Relaxed structures from a DFT study of interstitial H in amorphous In-Al-Zn oxide (In:Al:Zn = 3:1:2)

They can include metastable forms and reference structures, such as a clean host or a free molecule. Learned potentials proposed many of the starting structures, and made any amorphous part.

A periodic cell (Al11HIn33O88Zn22, charge -1), relaxed in HSE06:
155
Lattice="12.4823 0 0 0 12.4823 0 0 0 12.4823" pbc="T T T"
O 4.764 4.621 0.081
O 0.974 0.43 0.227
O 0.121 3.026 0.21
O 2.125 5.458 0.169
Al 7.267 8.7 0.239
O 10.869 11.836 0.212
In 4.214 9.815 0.323
In 12.466 5.126 0.525
O 6.813 7.04 0.46
Zn 6.243 3.506 0.59
In 8.674 6.077 0.714
In 0.388 10.997 0.689
O 2.968 2.426 0.81
Zn 10.273 9.947 0.946
O 6.254 9.952 0.878
Al 1.255 1.932 1.048
Zn 9.268 3.275 1.073
In 2.089 7.58 1.127
O 8.804 8.687 1.131
O 3.63 11.588 1.112
Al 9.759 0.348 1.261
O 7.943 0.749 1.299
O 10.492 4.844 1.27
O 0.026 7.101 1.285
In 4.645 0.893 1.55
In 3.348 4.434 1.571
H 11.783 9.704 1.572
Zn 7.251 11.296 1.85
O 5.629 2.712 2.246
O 9.245 11.287 2.219
O 3.225 9.085 2.334
O 10.754 1.331 2.356
O 0.424 4.712 2.64
O 3.063 6.319 2.594
O 8.735 6.615 2.73
O 0.9 1.937 2.761
O 8.43 3.47 2.814
O 0.791 11.209 2.807
Al 9.002 8.359 2.894
In 11.4 3.308 3.017
In 11.386 6.532 2.973
In 2.86 11.047 3.04
O 6.087 12.396 2.993
In 7.43 1.664 3.162
O 3.502 0.589 3.291
O 10.693 8.475 3.337
O 3.196 3.751 3.647
In 12.173 0.423 3.719
Zn 3.869 7.853 3.656
Zn 12.125 9.741 3.804
Zn 5.168 3.598 3.915
O 8.07 9.412 3.932
Zn 2.39 1.909 4.127
In 1.824 5.32 4.124
O 10.563 4.985 4.178
In 8.31 5.079 4.186
In 9.076 11.242 4.375
O 5.992 5.165 4.549
O 8.676 0.768 4.575
O 0.27 6.792 4.574
O 11.162 11.276 4.621
In 4.956 0.304 4.802
O 11.444 2.243 4.795
O 6.212 2.134 4.897
O 5.253 8.195 5.021
O 3.471 10.921 5.082
O 1.139 0.648 5.304
O 2.835 6.999 5.256
Zn 7.259 8.299 5.291
O 0.991 9.501 5.272
O 8.287 6.681 5.548
Al 1.265 7.819 5.619
Zn 9.742 1.958 5.695
O 3.657 1.666 5.803
O 0.89 4.363 5.837
Zn 11.626 5.318 5.75
O 8.492 3.711 5.882
In 4.896 6.281 5.909
Zn 1.669 11.303 6.021
O 5.869 11.594 6.161
Al 7.142 2.666 6.29
In 0.38 2.364 6.351
In 4.779 9.84 6.396
Zn 11.209 10.693 6.521
O 9.152 11.078 6.529
Zn 4.079 3.218 6.732
O 10.811 8.846 6.897
O 7.019 9.258 7.013
O 3.611 5.011 7.159
O 0.75 7.195 7.183
O 8.008 1.435 7.274
In 8.422 5.718 7.332
O 10.998 1.966 7.396
O 5.948 3.259 7.41
O 10.757 5.896 7.407
In 7.452 11.883 7.385
Zn 3.24 0.804 7.545
Zn 1.696 5.466 7.503
Zn 8.995 9.242 7.465
O 0.143 11.52 7.518
O 6.149 6.154 7.581
Al 11.558 7.51 7.647
O 1.978 2.291 7.786
O 4.454 8.64 8.043
O 2.974 11.416 8.006
Zn 11.854 0.506 8.515
O 5.047 0.969 8.501
O 8.473 7.504 8.569
In 6.414 8.012 8.615
O 0.536 4.412 8.695
In 9.343 2.344 8.759
O 8.424 4.284 8.758
Zn 1.305 10.598 8.85
Al 6.043 2.346 8.935
In 4.752 5.312 8.999
O 6.585 11.202 9.172
Al 1.328 2.96 9.252
O 9.237 10.182 9.338
O 11.356 7.519 9.403
In 11.355 5.345 9.539
O 1.592 8.841 9.532
In 4.495 11.74 9.573
O 2.891 6.169 9.69
O 10.353 0.704 9.802
O 0.398 1.63 9.895
O 7.507 1.973 9.882
O 5.101 3.497 9.89
In 3.526 8.249 9.975
O 5.416 6.961 10.144
O 10.471 3.615 10.257
In 9.454 8.095 10.318
Al 7.757 10.558 10.271
O 0.2 11.236 10.431
O 2.294 3.619 10.542
O 3.276 0.655 10.591
Zn 8.602 4.554 10.63
O 4.307 10.082 10.733
In 10.537 11.277 10.679
Zn 1.482 0.179 10.852
Al 1.961 5.321 10.884
O 0.283 5.979 11.025
In 0.176 8.416 10.955
O 7.53 8.962 10.984
In 11.379 2.024 11.314
In 3.914 2.512 11.314
O 9.471 6.242 11.253
O 10.788 9.251 11.493
O 8.334 11.646 11.469
In 7.663 1.091 11.713
Zn 5.2 6.467 12.079
O 5.643 1.615 12.24
O 3.749 7.826 12.242
O 9.669 1.762 12.419
O 7.9 4.19 12.408
O 1.381 9.284 12.468

A periodic cell (Al11HIn33O88Zn22, charge -1), relaxed in r2SCAN:
155
Lattice="12.4823 0 0 0 12.4823 0 0 0 12.4823" pbc="T T T"
O 0.704 0.691 0.025
O 0.196 3.216 0.065
Al 7.314 8.629 0.225
O 2.145 5.39 0.348
O 0.828 9.039 0.343
O 7.042 6.912 0.423
In 4.191 9.824 0.403
In 12.317 5.215 0.532
In 0.667 11.144 0.525
O 10.961 11.317 0.582
O 2.967 2.369 0.711
In 9.01 5.984 0.678
Al 1.228 2.086 0.943
Zn 9.177 2.897 0.859
Zn 10.814 9.114 0.883
O 6.207 9.81 0.925
O 11.079 6.909 0.952
O 3.088 11.511 0.976
Zn 6.481 3.898 1.051
O 8.793 8.91 1.11
Al 9.816 0.163 1.292
O 8.067 1.244 1.269
O 10.404 4.316 1.265
In 2.099 7.573 1.366
In 4.449 0.834 1.456
In 3.556 4.331 1.561
Zn 7.126 11.037 2.054
O 5.277 2.792 2.18
O 10.707 1.268 2.381
O 3.422 9.162 2.405
O 8.925 11.532 2.408
O 4.443 6.186 2.497
O 7.847 3.751 2.629
O 0.225 4.978 2.621
O 0.854 2.06 2.668
O 0.65 11.214 2.711
O 8.88 6.776 2.769
Al 8.986 8.572 2.823
O 5.984 12.428 2.837
In 11.351 3.323 2.921
O 10.775 8.801 2.96
In 7.347 1.704 3.132
H 5.128 5.825 3.123
In 11.146 6.612 3.056
In 2.697 10.986 3.122
O 3.37 0.532 3.235
O 3.041 3.832 3.638
Zn 4.047 7.831 3.614
In 12.143 0.472 3.697
Zn 12.095 9.869 3.857
Zn 5.013 3.544 4.008
O 8.07 9.495 3.998
Zn 2.335 1.938 4.088
In 8.165 5.174 4.135
In 1.661 5.378 4.091
O 10.399 4.93 4.169
O 5.848 5.185 4.538
In 9.003 11.434 4.508
O 0.012 6.884 4.643
In 4.869 0.275 4.744
O 8.569 0.998 4.707
O 11.113 11.37 4.708
O 6.115 2.111 4.813
O 11.479 2.345 4.758
O 2.729 7.018 5.027
O 5.229 8.237 5.139
O 3.416 10.989 5.141
O 1.005 9.577 5.202
O 1.1 0.678 5.285
Zn 7.245 8.396 5.377
Al 1.195 7.874 5.537
Zn 9.778 2.186 5.65
O 8.18 6.714 5.554
O 3.614 1.69 5.737
Zn 11.484 5.253 5.724
O 8.406 3.732 5.823
O 0.816 4.436 5.833
In 4.852 6.317 5.992
O 5.937 11.537 5.992
Zn 1.66 11.368 6.095
Al 7.069 2.65 6.201
In 0.394 2.417 6.364
In 4.7 9.904 6.507
Zn 11.179 10.734 6.585
O 9.12 11.201 6.635
Zn 3.916 3.261 6.767
O 10.774 8.867 6.857
O 0.768 7.283 7.149
O 7.015 9.344 7.12
O 3.53 5.107 7.194
O 10.954 1.961 7.338
O 5.829 3.282 7.265
In 8.383 5.672 7.317
O 7.729 1.521 7.447
O 10.71 5.879 7.376
Zn 1.623 5.54 7.523
Zn 8.99 9.314 7.52
In 7.311 11.909 7.459
Zn 3.341 0.818 7.569
O 6.144 6.142 7.638
Al 11.534 7.493 7.577
O 0.208 11.464 7.568
O 2.116 2.406 7.736
O 3.056 11.399 8.008
O 4.45 8.591 8.092
Zn 11.837 0.475 8.428
O 5.191 0.868 8.389
O 8.491 7.484 8.513
O 8.341 4.161 8.694
O 0.513 4.423 8.694
In 6.44 8.008 8.684
In 9.36 2.226 8.814
Al 6.218 2.297 8.752
Zn 1.394 10.617 8.942
In 4.753 5.286 9.06
Al 1.42 3.016 9.232
O 11.411 7.478 9.332
O 6.611 11.211 9.308
O 9.286 10.144 9.407
In 11.299 5.312 9.6
O 1.673 8.884 9.641
O 10.422 0.519 9.727
O 0.429 1.654 9.718
In 4.556 11.82 9.708
O 5.217 3.412 9.764
O 2.922 6.171 9.814
O 7.541 1.932 9.971
In 3.594 8.225 10.065
O 10.459 3.49 10.23
O 5.451 6.947 10.227
In 9.477 8.022 10.261
Al 7.816 10.513 10.337
O 3.236 0.833 10.359
O 2.386 3.641 10.542
Zn 8.486 4.44 10.554
O 0.325 11.211 10.647
Zn 1.514 0.284 10.737
O 4.269 10.128 10.815
In 0.213 8.263 10.912
In 10.56 11.247 10.917
Al 2.034 5.302 11.038
O 9.599 6.069 11.029
O 7.512 8.888 10.954
O 0.355 6.005 11.078
In 11.517 1.98 11.28
In 4.103 2.567 11.294
O 10.838 9.13 11.415
O 8.369 11.539 11.62
In 7.545 0.953 11.746
O 5.461 1.067 12.102
Zn 5.277 6.465 12.185
O 9.903 1.293 12.288
O 7.985 4.146 12.35
O 3.716 7.819 12.328
O 4.916 4.523 12.446

A periodic cell (Al11HIn33O88Zn22, charge -1), relaxed in HSE06:
155
Lattice="12.4823 0 0 0 12.4823 0 0 0 12.4823" pbc="T T T"
O 0.743 0.664 0.068
O 0.191 3.189 0.07
Al 7.353 8.628 0.224
O 2.132 5.359 0.34
O 7.057 6.919 0.41
O 0.721 9.06 0.353
In 4.246 9.825 0.402
In 12.355 5.189 0.547
In 0.523 11.147 0.514
O 10.899 11.387 0.527
O 2.971 2.384 0.718
In 9.016 5.979 0.675
Zn 10.887 8.934 0.844
Zn 9.155 2.92 0.928
O 6.249 9.794 0.939
Al 1.242 2.08 0.953
Zn 6.463 3.88 1.025
O 11.094 6.86 0.955
O 3.284 11.55 1.016
O 8.848 8.868 1.087
Al 9.786 0.193 1.291
O 8.063 1.22 1.29
O 10.425 4.317 1.288
In 2.065 7.614 1.379
In 4.485 0.863 1.466
In 3.552 4.342 1.553
Zn 7.123 11.055 2.064
O 5.272 2.82 2.184
O 10.715 1.263 2.384
O 3.421 9.176 2.399
O 8.932 11.524 2.405
O 4.44 6.175 2.508
O 7.865 3.713 2.643
O 0.232 4.962 2.635
O 0.851 2.059 2.673
O 0.685 11.22 2.685
O 8.902 6.755 2.765
Al 9.027 8.555 2.801
In 11.366 3.308 2.926
O 10.814 8.76 2.946
O 5.995 12.442 2.868
H 5.122 5.819 3.13
In 11.152 6.573 3.058
In 2.747 11.025 3.073
In 7.361 1.684 3.158
O 3.396 0.563 3.252
O 3.036 3.849 3.631
Zn 4.018 7.822 3.6
In 12.154 0.465 3.689
Zn 12.13 9.859 3.825
Zn 5.02 3.541 3.999
O 8.112 9.464 3.98
Zn 2.34 1.95 4.086
In 8.188 5.137 4.136
In 1.655 5.368 4.1
O 10.407 4.907 4.172
O 5.85 5.174 4.54
In 9.035 11.41 4.484
O 8.575 0.958 4.709
O 0.001 6.858 4.651
O 11.134 11.352 4.679
In 4.863 0.289 4.764
O 6.12 2.104 4.825
O 11.477 2.323 4.755
O 2.709 7.001 5.025
O 5.224 8.2 5.125
O 3.424 10.972 5.121
O 0.984 9.557 5.226
O 1.1 0.675 5.279
Zn 7.257 8.354 5.33
Al 1.179 7.856 5.539
Zn 9.775 2.159 5.649
O 8.171 6.664 5.551
Zn 11.483 5.248 5.731
O 3.614 1.705 5.757
O 8.411 3.702 5.816
O 0.81 4.41 5.831
In 4.859 6.289 5.98
O 5.907 11.556 6.025
Zn 1.667 11.353 6.094
Al 7.073 2.638 6.213
In 0.382 2.395 6.356
In 4.737 9.875 6.449
Zn 11.197 10.7 6.557
O 9.118 11.18 6.604
Zn 3.931 3.263 6.797
O 10.766 8.847 6.862
O 7.016 9.307 7.062
O 3.534 5.113 7.199
O 0.757 7.268 7.15
O 10.96 1.96 7.346
O 5.845 3.279 7.275
In 8.378 5.681 7.328
O 7.74 1.502 7.446
O 10.699 5.874 7.38
In 7.335 11.905 7.43
Zn 1.612 5.518 7.504
Zn 8.982 9.312 7.511
Zn 3.316 0.839 7.583
O 6.119 6.15 7.639
Al 11.525 7.478 7.577
O 0.177 11.471 7.566
O 2.07 2.408 7.745
O 2.994 11.442 8.029
O 4.452 8.66 8.094
O 5.16 0.897 8.418
Zn 11.829 0.478 8.461
O 8.464 7.49 8.518
In 6.418 8.02 8.646
O 8.359 4.18 8.69
O 0.509 4.445 8.719
In 9.353 2.244 8.806
Al 6.199 2.31 8.77
Zn 1.352 10.633 8.955
In 4.739 5.314 9.075
Al 1.393 3.026 9.242
O 6.595 11.188 9.247
O 11.4 7.467 9.33
O 9.267 10.157 9.395
In 11.298 5.322 9.614
O 10.4 0.545 9.745
O 1.672 8.905 9.674
In 4.532 11.795 9.66
O 0.419 1.665 9.756
O 5.195 3.441 9.76
O 2.93 6.19 9.838
O 7.54 1.972 9.966
In 3.595 8.25 10.071
O 10.461 3.505 10.219
O 5.443 6.986 10.21
In 9.459 8.03 10.251
Al 7.788 10.524 10.312
O 3.266 0.8 10.42
O 2.386 3.644 10.531
Zn 8.501 4.444 10.562
O 0.291 11.247 10.643
Zn 1.521 0.307 10.773
O 4.294 10.135 10.813
In 0.203 8.253 10.893
In 10.514 11.251 10.902
Al 2.032 5.302 11.037
O 9.593 6.088 11.033
O 7.529 8.906 10.959
O 0.351 6.012 11.09
In 11.487 1.997 11.286
In 4.096 2.57 11.289
O 10.832 9.132 11.381
O 8.328 11.581 11.567
In 7.566 1.004 11.745
O 5.516 1.205 12.15
Zn 5.275 6.491 12.183
O 9.869 1.36 12.299
O 3.697 7.851 12.329
O 7.993 4.158 12.367
O 4.907 4.553 12.448

A periodic cell (Al11HIn33O88Zn22, charge -1), relaxed in r2SCAN:
155
Lattice="12.4823 0 0 0 12.4823 0 0 0 12.4823" pbc="T T T"
O 0.779 0.675 0.013
O 4.779 4.59 0.084
O 1.32 9.245 0.052
O 0.104 3.126 0.216
O 2.119 5.483 0.161
Al 7.18 8.707 0.223
In 4.124 9.859 0.38
O 10.983 11.553 0.42
In 12.434 5.166 0.512
O 6.79 7.022 0.525
In 0.712 11.161 0.498
In 8.714 6.096 0.706
O 2.961 2.418 0.79
Zn 9.342 3.177 0.943
O 6.176 9.974 0.883
Al 1.231 2.023 1.025
Zn 6.338 3.932 1.037
Zn 10.425 9.759 0.982
O 3.209 11.588 1.044
O 8.721 8.749 1.071
O 10.454 4.83 1.214
O 12.471 7.147 1.215
In 2.095 7.57 1.157
Al 9.789 0.216 1.304
O 7.969 0.712 1.32
In 4.559 0.855 1.529
In 3.318 4.424 1.568
Zn 7.236 11.291 1.844
O 5.597 2.661 2.27
O 9.177 11.232 2.31
O 10.79 1.224 2.354
O 3.221 9.088 2.391
O 0.374 4.749 2.64
O 3.064 6.319 2.598
O 0.909 1.926 2.738
H 6.361 6.013 2.653
O 9.087 6.745 2.719
O 0.672 11.151 2.667
O 8.792 3.26 2.822
O 6.634 5.093 2.781
Al 9.062 8.524 2.805
O 10.829 8.825 2.804
In 11.348 6.595 2.907
In 11.309 3.29 2.981
O 6.024 12.369 2.956
In 7.41 1.659 3.138
In 2.739 11.007 3.127
O 3.442 0.533 3.284
O 3.163 3.742 3.611
In 12.174 0.41 3.718
Zn 3.795 7.839 3.75
Zn 12.132 9.813 3.847
Zn 5.184 3.811 3.958
In 8.499 5.001 4.031
O 8.184 9.348 4.045
Zn 2.393 1.922 4.115
In 1.79 5.35 4.13
O 10.61 5.002 4.177
In 9.031 11.277 4.463
O 0.104 6.92 4.553
O 8.582 0.797 4.661
O 11.135 11.302 4.689
In 4.941 0.317 4.785
O 11.439 2.25 4.784
O 6.196 2.252 4.844
O 5.234 8.101 5.036
O 3.463 10.922 5.129
O 2.684 7.043 5.231
O 1.138 0.627 5.303
Zn 7.225 8.231 5.277
O 0.969 9.588 5.278
O 7.984 6.474 5.423
Al 1.166 7.881 5.607
Zn 9.744 1.973 5.69
In 4.999 5.966 5.732
O 3.661 1.669 5.791
O 8.48 3.722 5.833
O 0.863 4.419 5.834
Zn 11.617 5.354 5.758
O 5.94 11.556 6.052
Zn 1.715 11.35 6.152
In 0.384 2.394 6.329
Al 7.137 2.676 6.268
In 4.824 9.791 6.364
Zn 4.059 3.29 6.632
Zn 11.189 10.703 6.574
O 9.133 11.135 6.628
O 10.733 8.838 6.819
O 7.002 9.222 6.972
O 0.665 7.231 7.172
O 7.961 1.494 7.335
O 3.517 5.003 7.252
In 8.351 5.674 7.289
O 10.964 1.974 7.379
O 5.937 3.283 7.382
O 10.669 5.897 7.37
In 7.38 11.96 7.423
Zn 1.669 5.549 7.523
Zn 8.943 9.28 7.466
Zn 3.286 0.874 7.589
O 6.112 6.136 7.563
Al 11.466 7.513 7.626
O 0.128 11.481 7.598
O 2 2.347 7.735
O 2.917 11.483 8.026
O 4.479 8.797 8.153
O 5.175 0.908 8.413
Zn 11.823 0.515 8.46
O 8.46 7.492 8.517
In 6.393 7.993 8.604
O 0.5 4.451 8.69
In 9.363 2.308 8.819
O 8.441 4.267 8.764
Al 6.098 2.343 8.896
Zn 1.318 10.601 8.934
In 4.714 5.304 8.989
Al 1.361 3.015 9.209
O 6.612 11.185 9.217
O 11.308 7.512 9.381
O 9.287 10.123 9.4
In 11.268 5.318 9.533
O 1.565 8.838 9.573
In 4.518 11.762 9.588
O 2.867 6.226 9.716
O 10.403 0.619 9.815
O 0.387 1.68 9.78
O 7.522 1.97 9.94
O 5.158 3.484 9.877
In 3.527 8.28 10.014
O 5.415 6.939 10.165
O 10.449 3.564 10.323
In 9.425 8.076 10.305
Al 7.794 10.546 10.304
O 3.27 0.798 10.404
O 2.321 3.642 10.529
Zn 8.524 4.497 10.641
O 0.284 11.246 10.593
Zn 1.519 0.296 10.689
O 4.205 10.156 10.795
In 10.582 11.232 10.784
Al 1.946 5.332 10.876
O 0.258 5.994 11.001
In 0.171 8.284 10.987
O 7.469 8.941 10.97
O 9.447 6.204 11.208
In 11.47 1.967 11.33
In 4.013 2.562 11.347
O 8.407 11.611 11.521
O 10.818 9.154 11.571
In 7.593 1.051 11.769
Zn 5.179 6.453 12.068
O 5.514 1.241 12.166
O 3.761 7.842 12.272
O 9.755 1.583 12.413
O 7.915 4.166 12.453

A periodic cell (Al11HIn33O88Zn22, charge -1), relaxed in HSE06:
155
Lattice="12.4823 0 0 0 12.4823 0 0 0 12.4823" pbc="T T T"
O 0.821 0.64 0.06
O 4.779 4.623 0.112
O 1.259 9.246 0.062
O 0.115 3.11 0.208
O 2.107 5.482 0.151
Al 7.196 8.706 0.22
In 4.162 9.863 0.365
O 10.959 11.557 0.405
In 12.446 5.15 0.523
O 6.797 7.029 0.52
In 0.642 11.144 0.495
In 8.715 6.1 0.706
O 2.968 2.432 0.79
O 6.197 9.968 0.882
Al 1.243 2.016 1.034
Zn 9.332 3.19 0.953
Zn 6.332 3.942 1.037
Zn 10.398 9.761 0.965
O 8.726 8.736 1.076
O 3.34 11.592 1.074
O 10.461 4.837 1.204
O 0.007 7.116 1.243
In 2.09 7.587 1.15
Al 9.787 0.229 1.306
O 7.974 0.72 1.316
In 4.595 0.868 1.543
In 3.3 4.439 1.553
Zn 7.237 11.296 1.851
O 10.809 1.221 2.35
O 5.634 2.656 2.285
O 9.18 11.236 2.303
O 3.209 9.086 2.382
O 0.361 4.721 2.648
O 3.031 6.32 2.584
O 0.92 1.92 2.742
H 6.388 6.013 2.666
O 9.099 6.737 2.716
O 0.704 11.155 2.655
O 8.808 3.248 2.837
O 6.657 5.097 2.794
Al 9.08 8.513 2.802
O 10.838 8.82 2.789
In 11.343 6.577 2.901
In 11.301 3.279 2.998
O 6.046 12.378 2.978
In 2.776 11.019 3.095
In 7.427 1.651 3.15
O 3.472 0.54 3.293
O 3.167 3.757 3.588
In 12.193 0.409 3.71
Zn 3.766 7.831 3.748
Zn 12.15 9.815 3.824
Zn 5.196 3.804 3.944
In 8.505 4.987 4.041
O 8.203 9.337 4.038
Zn 2.41 1.926 4.104
In 1.779 5.338 4.116
O 10.604 4.992 4.172
In 9.058 11.265 4.445
O 0.078 6.902 4.555
O 8.593 0.772 4.652
O 11.15 11.301 4.671
In 4.948 0.327 4.796
O 11.439 2.23 4.783
O 6.207 2.234 4.861
O 5.218 8.077 5.034
O 3.461 10.895 5.107
O 2.651 7.022 5.218
O 1.141 0.627 5.296
Zn 7.219 8.214 5.252
O 0.946 9.568 5.292
O 7.973 6.449 5.432
Al 1.141 7.862 5.603
Zn 9.744 1.958 5.694
In 5.011 5.953 5.74
O 3.666 1.682 5.8
O 8.486 3.704 5.83
O 0.855 4.399 5.822
Zn 11.614 5.359 5.751
Zn 1.718 11.341 6.141
O 5.894 11.572 6.099
In 0.376 2.376 6.32
Al 7.155 2.657 6.279
In 4.824 9.781 6.344
Zn 4.128 3.301 6.616
Zn 11.203 10.678 6.555
O 9.124 11.114 6.601
O 10.727 8.824 6.828
O 6.992 9.204 6.948
O 0.652 7.213 7.168
O 7.989 1.467 7.327
O 3.522 4.988 7.273
In 8.343 5.675 7.299
O 10.971 1.982 7.389
O 5.971 3.269 7.398
O 10.665 5.888 7.375
In 7.393 11.944 7.403
Zn 1.662 5.518 7.483
Zn 8.936 9.274 7.461
Zn 3.275 0.894 7.594
O 6.098 6.125 7.573
Al 11.459 7.5 7.627
O 0.108 11.487 7.597
O 1.94 2.318 7.746
O 2.898 11.501 8.034
O 4.475 8.81 8.139
O 5.145 0.936 8.449
Zn 11.828 0.528 8.48
O 8.438 7.495 8.52
In 6.374 7.985 8.575
O 0.519 4.47 8.718
In 9.357 2.316 8.813
O 8.45 4.27 8.759
Al 6.088 2.354 8.923
Zn 1.294 10.612 8.935
In 4.692 5.316 9.009
Al 1.352 3.016 9.219
O 6.612 11.196 9.195
O 11.296 7.499 9.381
O 9.279 10.132 9.392
In 11.283 5.323 9.528
O 1.558 8.852 9.593
In 4.505 11.76 9.569
O 2.872 6.242 9.744
O 10.395 0.642 9.824
O 0.379 1.695 9.82
O 7.524 1.983 9.943
O 5.151 3.504 9.89
In 3.521 8.295 10.003
O 5.404 6.964 10.152
O 10.45 3.586 10.309
In 9.414 8.085 10.295
Al 7.785 10.554 10.289
O 3.279 0.777 10.442
O 2.332 3.645 10.521
Zn 8.534 4.52 10.641
O 0.257 11.272 10.588
Zn 1.513 0.317 10.725
O 4.213 10.159 10.782
In 10.564 11.246 10.77
Al 1.931 5.332 10.867
O 0.245 6.001 11.014
In 0.157 8.284 10.977
O 7.483 8.957 10.975
O 9.421 6.232 11.215
In 11.446 2.001 11.327
In 4.007 2.55 11.344
O 10.812 9.165 11.545
O 8.396 11.63 11.493
In 7.595 1.058 11.766
Zn 5.172 6.48 12.067
O 5.537 1.298 12.188
O 3.744 7.87 12.27
O 9.756 1.596 12.418
O 7.92 4.181 12.461

A periodic cell (Al11In33O88Zn22), relaxed in r2SCAN:
154
Lattice="12.4823 0 0 0 12.4823 0 0 0 12.4823" pbc="T T T"
O 1.351 9.219 0.045
O 4.836 4.567 0.108
O 0.173 3.12 0.15
O 2.147 5.462 0.185
Al 7.205 8.687 0.185
In 4.141 9.799 0.339
O 6.848 6.996 0.435
O 11.026 11.518 0.441
In 12.462 5.141 0.546
In 0.732 11.139 0.488
In 8.774 6.11 0.653
O 3.021 2.404 0.759
O 6.19 9.957 0.82
Zn 9.311 3.17 0.889
Al 1.274 2.004 0.995
Zn 10.434 9.729 1.001
O 3.232 11.55 0.965
O 8.712 8.773 1.086
O 10.469 4.812 1.192
In 2.09 7.55 1.169
Al 9.824 0.185 1.3
O 7.992 0.654 1.286
Zn 6.406 4.171 1.257
O 0 7.115 1.272
In 4.619 0.743 1.444
In 3.36 4.424 1.574
Zn 7.276 11.218 1.844
O 5.709 2.48 2.033
O 3.259 9.063 2.342
O 9.206 11.226 2.345
O 10.78 1.219 2.369
O 3.038 6.305 2.645
O 0.986 1.869 2.706
O 0.328 4.673 2.669
O 9.033 6.73 2.683
O 0.682 11.132 2.651
O 8.821 3.258 2.799
Al 9.006 8.511 2.836
O 10.788 8.793 2.844
In 11.298 6.589 2.929
O 6.066 12.298 2.941
In 11.153 3.323 2.992
In 7.463 1.617 3.098
O 6.405 4.941 3.099
In 2.754 11 3.053
O 3.482 0.532 3.2
In 12.187 0.433 3.693
Zn 5.211 3.561 3.727
O 3.249 3.744 3.659
Zn 3.886 7.838 3.691
Zn 12.104 9.831 3.824
In 8.323 5.061 4.012
Zn 2.421 1.872 4.103
In 1.749 5.311 4.112
O 8.14 9.354 4.085
O 10.5 5.042 4.2
O 0.146 6.866 4.526
In 9.033 11.286 4.488
In 4.94 0.28 4.727
O 8.556 0.815 4.723
O 11.141 11.326 4.697
O 6.173 2.203 4.779
O 11.456 2.294 4.778
O 3.45 10.956 5.018
O 5.15 8.264 5.108
O 1.12 0.639 5.29
O 2.684 7.081 5.253
O 0.934 9.582 5.266
Zn 7.136 8.291 5.37
O 8.032 6.577 5.463
Zn 9.742 2.048 5.64
Al 1.118 7.884 5.594
Zn 11.566 5.288 5.75
O 3.665 1.603 5.795
O 8.414 3.715 5.822
O 0.856 4.403 5.848
Zn 1.697 11.37 6.082
O 5.882 11.606 6.122
Al 7.047 2.687 6.229
In 0.398 2.365 6.343
In 4.411 6.843 6.477
In 4.588 10.052 6.577
Zn 11.215 10.675 6.565
Zn 3.904 3.241 6.697
O 9.111 11.145 6.65
O 10.731 8.818 6.804
O 6.943 9.289 7.139
O 3.482 5.056 7.221
O 0.657 7.215 7.159
O 5.807 3.299 7.32
In 8.356 5.652 7.26
O 10.917 1.959 7.351
O 10.682 5.85 7.394
O 7.729 1.563 7.473
Zn 1.571 5.49 7.529
Zn 8.946 9.278 7.461
In 7.353 11.95 7.465
O 6.069 6.161 7.594
Al 11.453 7.483 7.613
O 0.135 11.478 7.604
Zn 3.411 0.756 7.671
O 2.095 2.343 7.73
O 2.977 11.298 7.746
O 4.33 8.448 7.943
Zn 11.787 0.492 8.437
O 5.225 0.881 8.524
O 8.514 7.458 8.504
O 8.311 4.231 8.742
O 0.501 4.395 8.728
In 6.477 7.981 8.711
Al 6.237 2.325 8.809
In 9.367 2.313 8.81
Zn 1.399 10.568 8.848
In 4.768 5.216 9.036
Al 1.416 2.971 9.217
O 6.705 11.266 9.341
O 11.364 7.508 9.37
O 9.365 10.092 9.394
O 1.62 8.821 9.542
In 11.283 5.319 9.59
O 0.387 1.659 9.737
O 2.922 6.175 9.725
O 10.408 0.599 9.817
O 5.269 3.427 9.886
O 7.59 2.008 10.016
In 3.547 8.24 10.016
In 4.826 12.043 10.127
O 5.423 6.944 10.172
O 3.193 0.879 10.29
O 10.421 3.552 10.294
In 9.491 8.052 10.286
Al 7.904 10.52 10.321
O 2.379 3.639 10.516
Zn 8.463 4.455 10.628
O 0.333 11.175 10.571
Zn 1.493 0.257 10.655
O 4.265 10.154 10.733
In 10.652 11.208 10.79
Al 1.972 5.315 10.893
O 7.507 8.905 10.92
O 0.298 5.998 11.023
In 0.214 8.301 10.958
O 9.508 6.154 11.141
In 11.484 1.979 11.302
In 4.057 2.579 11.341
O 10.853 9.12 11.589
O 8.521 11.537 11.572
In 7.669 0.972 11.75
O 5.474 0.842 11.897
Zn 5.202 6.431 12.084
O 3.758 7.797 12.247
O 9.797 1.564 12.417
O 0.807 0.651 12.468
O 7.902 4.209 12.476
